Relaxed surfaces of SiS5Lu2Sc4 (Cmcm)

Miller indices refer to the conventional cell with roughly a = 11.1 Å, b = 6.4 Å, c = 12.8 Å. A slab's termination, or an adsorbate's site, needn't be the most stable one. Unless it was free, the lattice is the bulk crystal's, which may come from another functional.

A (010) slab (16 Lu, 40 S, 32 Sc and 8 Si atoms), relaxed in r2SCAN:
96
Lattice="11.1405 0 0 0 12.7219 0 0 0 29.1865" pbc="T T F"
S 3.699 9.541 7.818
S 7.441 9.541 7.818
S 0 9.541 7.858
Sc 1.796 7.976 8.881
Lu 5.57 7.953 8.867
Sc 9.345 7.976 8.881
Sc 1.796 11.106 8.881
Lu 5.57 11.13 8.867
Sc 9.345 11.106 8.881
Si 0 0.141 9.548
Si 0 6.22 9.548
S 3.673 0.024 9.683
S 7.468 0.024 9.683
S 3.673 6.337 9.683
S 7.468 6.337 9.683
Sc 1.821 1.368 10.949
Sc 9.319 1.368 10.949
Lu 5.57 1.456 10.861
Lu 5.57 4.905 10.861
Sc 1.821 4.993 10.949
Sc 9.319 4.993 10.949
S 1.895 9.541 10.947
S 9.245 9.541 10.947
S 5.57 9.541 10.951
S 0 3.18 11.821
S 3.65 3.18 11.81
S 7.49 3.18 11.81
Lu 0 7.818 11.92
Lu 0 11.264 11.92
Sc 3.708 7.856 11.991
Sc 7.433 7.856 11.991
Sc 3.708 11.227 11.991
Sc 7.433 11.227 11.991
Si 5.57 0.008 12.987
S 1.899 6.383 13.031
Si 5.57 6.353 12.987
S 9.241 6.383 13.031
S 1.899 12.7 13.031
S 9.241 12.7 13.031
Lu 0 1.51 14.023
Sc 3.726 1.512 14.039
Sc 7.415 1.512 14.039
Sc 3.726 4.849 14.039
Sc 7.415 4.849 14.039
Lu 0 4.851 14.023
S 0 9.541 14.08
S 3.673 9.541 14.093
S 7.468 9.541 14.093
S 1.897 3.18 15.094
S 5.57 3.18 15.106
S 9.243 3.18 15.094
Sc 1.844 7.873 15.147
Sc 9.296 7.873 15.147
Sc 1.844 11.209 15.147
Sc 9.296 11.209 15.147
Lu 5.57 7.871 15.163
Lu 5.57 11.212 15.163
S 3.671 0.022 16.155
S 7.47 0.022 16.155
S 3.671 6.339 16.155
S 7.47 6.339 16.155
Si 0 6.369 16.199
Si 0 12.714 16.199
Sc 1.862 1.495 17.195
Sc 9.278 1.495 17.195
Sc 1.862 4.866 17.195
Sc 9.278 4.866 17.195
Lu 5.57 1.458 17.266
Lu 5.57 4.903 17.266
S 1.92 9.541 17.376
S 5.57 9.541 17.366
S 9.22 9.541 17.376
S 0 3.18 18.236
S 3.675 3.18 18.239
S 7.465 3.18 18.239
Sc 3.749 7.729 18.237
Sc 7.391 7.729 18.237
Sc 3.749 11.354 18.237
Sc 7.391 11.354 18.237
Lu 0 7.817 18.325
Lu 0 11.266 18.325
S 1.898 6.385 19.504
S 9.243 6.385 19.504
S 1.898 12.698 19.504
S 9.243 12.698 19.504
Si 5.57 6.502 19.639
Si 5.57 12.581 19.639
Lu 0 1.592 20.319
Sc 3.774 1.616 20.306
Sc 7.366 1.616 20.306
Sc 3.774 4.745 20.306
Sc 7.366 4.745 20.306
Lu 0 4.769 20.319
S 5.57 3.18 21.328
S 1.871 3.18 21.369
S 9.269 3.18 21.369

A (310) slab (16 Lu, 40 S, 32 Sc and 8 Si atoms), relaxed in r2SCAN:
96
Lattice="11.1548 0 0 0 12.7219 0 0 0 29.2636" pbc="T T F"
S 3.815 9.541 7.83
S 11.133 9.541 7.82
S 7.438 9.541 7.935
Lu 1.867 7.93 8.825
Lu 1.867 11.153 8.825
Sc 9.335 7.971 8.912
Sc 9.335 11.112 8.912
Sc 5.602 8.025 8.977
Sc 5.602 11.058 8.977
Si 0.002 0.152 9.577
Si 0.002 6.209 9.577
S 3.774 0.023 9.747
S 7.405 0.019 9.71
S 3.774 6.338 9.747
S 7.405 6.342 9.71
Sc 1.856 1.367 10.959
Sc 5.576 1.386 11
Lu 9.281 1.404 10.977
Sc 1.856 4.994 10.959
Sc 5.576 4.975 11
Lu 9.281 4.957 10.977
S 1.885 9.541 10.961
S 5.565 9.541 11.004
S 9.353 9.541 10.965
S 3.694 3.18 11.794
S 0.031 3.18 11.917
S 7.388 3.18 11.852
Sc 0.003 7.819 11.939
Sc 0.003 11.264 11.939
Sc 3.741 7.854 12.02
Lu 7.467 7.866 12.022
Sc 3.741 11.229 12.02
Lu 7.467 11.217 12.022
S 1.842 6.391 13.009
S 1.842 12.692 13.009
Si 5.578 6.379 13.073
S 9.332 6.371 13.096
Si 5.578 12.704 13.073
S 9.332 12.712 13.096
S 11.148 9.541 14.048
Sc 0.016 1.514 14.07
Lu 3.698 1.516 14.092
Sc 7.417 1.514 14.069
Sc 0.016 4.847 14.07
Lu 3.698 4.845 14.092
Sc 7.417 4.847 14.069
S 3.755 9.541 14.116
S 7.469 9.541 14.192
S 1.827 3.18 15.148
S 9.268 3.18 15.072
S 5.589 3.18 15.216
Lu 1.884 7.877 15.171
Sc 5.566 7.875 15.194
Sc 9.32 7.874 15.195
Lu 1.884 11.206 15.171
Sc 5.566 11.208 15.194
Sc 9.32 11.208 15.195
Si 0.004 0.018 16.191
S 7.405 0.01 16.168
Si 0.004 6.343 16.191
S 7.405 6.351 16.168
S 3.74 0.03 16.254
S 3.74 6.331 16.254
Sc 1.841 1.493 17.243
Lu 9.27 1.505 17.242
Sc 1.841 4.868 17.243
Lu 9.27 4.856 17.242
Sc 5.579 1.458 17.325
Sc 5.579 4.903 17.325
S 5.551 9.541 17.347
S 9.349 9.541 17.412
S 1.888 9.541 17.47
S 0.017 3.18 18.26
S 3.698 3.18 18.302
S 7.384 3.18 18.299
Sc 0.006 7.747 18.263
Sc 3.726 7.728 18.305
Lu 7.456 7.765 18.286
Sc 0.006 11.335 18.263
Lu 7.456 11.318 18.286
Sc 3.726 11.355 18.305
S 1.808 6.384 19.517
S 1.808 12.699 19.517
S 9.332 6.38 19.554
S 9.332 12.703 19.554
Si 5.581 6.513 19.687
Si 5.581 12.57 19.687
Sc 11.135 1.664 20.286
Sc 11.135 4.697 20.286
Lu 3.715 1.569 20.439
Sc 7.402 1.61 20.352
Lu 3.715 4.792 20.439
Sc 7.402 4.751 20.352
S 9.299 3.18 21.328
S 1.767 3.18 21.433
S 5.604 3.18 21.444

A (110) slab (8 Lu, 20 S, 16 Sc and 4 Si atoms), relaxed in r2SCAN:
48
Lattice="6.4347 0 0 0 12.7219 0 0 0 24.5906" pbc="T T F"
S 0.048 0.043 7.564
S 0.048 6.318 7.564
S 2.361 9.541 7.63
S 4.002 3.18 7.676
Lu 4.405 7.881 7.835
Lu 4.405 11.202 7.835
Sc 2.067 1.544 7.974
Sc 2.067 4.817 7.974
Sc 5.288 1.539 9.435
Sc 5.288 4.822 9.435
Sc 1.161 7.881 9.431
Sc 1.161 11.202 9.431
Si 3.234 6.373 9.549
Si 3.234 12.71 9.549
S 0.958 3.18 9.587
S 5.476 9.541 9.569
S 6.395 0.005 11.293
S 6.395 6.356 11.293
S 2.204 9.541 11.309
Lu 2.127 1.492 11.444
S 4.29 3.18 11.38
Lu 2.127 4.869 11.444
Sc 4.305 7.855 11.404
Sc 4.305 11.228 11.404
Lu 1.099 7.853 13.147
Lu 1.099 11.23 13.147
Sc 5.355 1.494 13.186
Sc 5.355 4.867 13.186
S 5.37 9.541 13.21
S 1.021 3.18 13.281
S 3.265 6.366 13.298
S 3.265 12.717 13.298
Si 6.426 0.012 15.041
S 4.184 3.18 15.021
Si 6.426 6.349 15.041
S 2.267 9.541 15.003
Sc 2.065 1.52 15.16
Sc 2.065 4.841 15.16
Sc 4.373 7.9 15.156
Sc 4.373 11.183 15.156
Sc 1.159 7.905 16.617
Sc 1.159 11.178 16.617
Lu 5.256 1.52 16.755
Lu 5.256 4.841 16.755
S 5.658 9.541 16.914
S 0.865 3.18 16.961
S 3.178 6.404 17.026
S 3.178 12.679 17.026

A (021) slab (16 Lu, 40 S, 32 Sc and 8 Si atoms), relaxed in r2SCAN with the first 45 atoms held:
96
Lattice="11.1405 0 0 -5.5702 13.1235 0 0 0 28.8598" pbc="T T F"
Sc -1.833 4.977 11.871
Sc 1.833 4.977 11.871
Lu 5.57 4.967 11.87
Si 0 0 12.038
S 3.667 0 12.038
S 7.473 0 12.038
Sc 3.737 8.147 12.204
Sc 7.403 8.147 12.204
Lu 0 8.156 12.206
Sc 1.833 1.71 12.698
Lu 5.57 1.718 12.693
Sc 9.307 1.71 12.698
S 0 3.6 13.297
S 3.67 3.609 13.332
S 7.47 3.609 13.332
S -1.903 6.957 13.599
S 1.903 6.957 13.599
Si 5.57 6.957 13.599
S -3.67 10.306 13.866
S 0 10.315 13.901
S 3.67 10.306 13.866
Sc -1.833 12.204 14.5
Sc 1.833 12.204 14.5
Lu 5.57 12.197 14.506
Lu 0 5.758 14.993
Sc 3.737 5.768 14.994
Sc 7.403 5.768 14.994
S 1.903 0.791 15.161
Si 5.57 0.791 15.161
S 9.238 0.791 15.161
Sc -1.833 8.938 15.327
Sc 1.833 8.938 15.327
Lu 5.57 8.947 15.329
Lu 0 2.508 15.816
Sc 3.737 2.501 15.821
Sc 7.403 2.501 15.821
S 5.57 4.391 16.42
S 1.9 4.4 16.455
S 9.24 4.4 16.455
Si 0 7.748 16.722
S 3.667 7.748 16.722
S 7.473 7.748 16.722
S -1.9 11.096 16.989
S 1.9 11.096 16.989
S 5.57 11.105 17.024
S -3.697 8.835 7.791
S 0 8.841 7.831
S 3.697 8.835 7.791
Sc -1.796 10.605 8.44
Sc 1.796 10.605 8.44
Lu 5.57 10.63 8.428
Si 0 12.479 8.691
S -3.686 12.415 8.832
S 3.686 12.415 8.832
Lu 5.57 7.517 9.182
Sc -1.795 7.558 9.205
Sc 1.795 7.558 9.205
Sc 3.755 0.986 9.745
Sc 7.385 0.986 9.745
Lu 0 1.098 9.693
S 5.57 2.728 10.245
S 1.931 2.751 10.295
S 9.209 2.751 10.295
Si 0 6.069 10.328
S 3.672 6.171 10.389
S 7.468 6.171 10.389
S -1.896 9.572 10.825
S 1.896 9.572 10.825
S 5.57 9.561 10.819
Sc -3.722 11.437 11.43
Sc 3.722 11.437 11.43
Lu 0 11.466 11.355
Sc -3.731 13.058 17.499
Sc 3.731 13.058 17.499
Lu 0 13.009 17.576
Sc -1.854 6.536 18.093
Sc 1.854 6.536 18.093
Lu 5.57 6.614 18.181
S 3.681 1.554 18.405
S 7.459 1.554 18.405
Sc -3.751 9.599 18.392
Sc 3.751 9.599 18.392
Lu 0 9.724 18.373
Si 0 1.487 18.506
Sc 1.816 3.309 18.762
Lu 5.57 3.318 18.76
Sc 9.324 3.309 18.762
S 0 5.105 19.467
S 3.682 5.116 19.543
S 7.459 5.116 19.543
S -1.821 8.646 19.871
S 1.821 8.646 19.871
Si 5.57 8.669 20.139
Sc 3.536 7.255 20.893
Sc 7.605 7.255 20.893
Lu 0 7.092 21.055
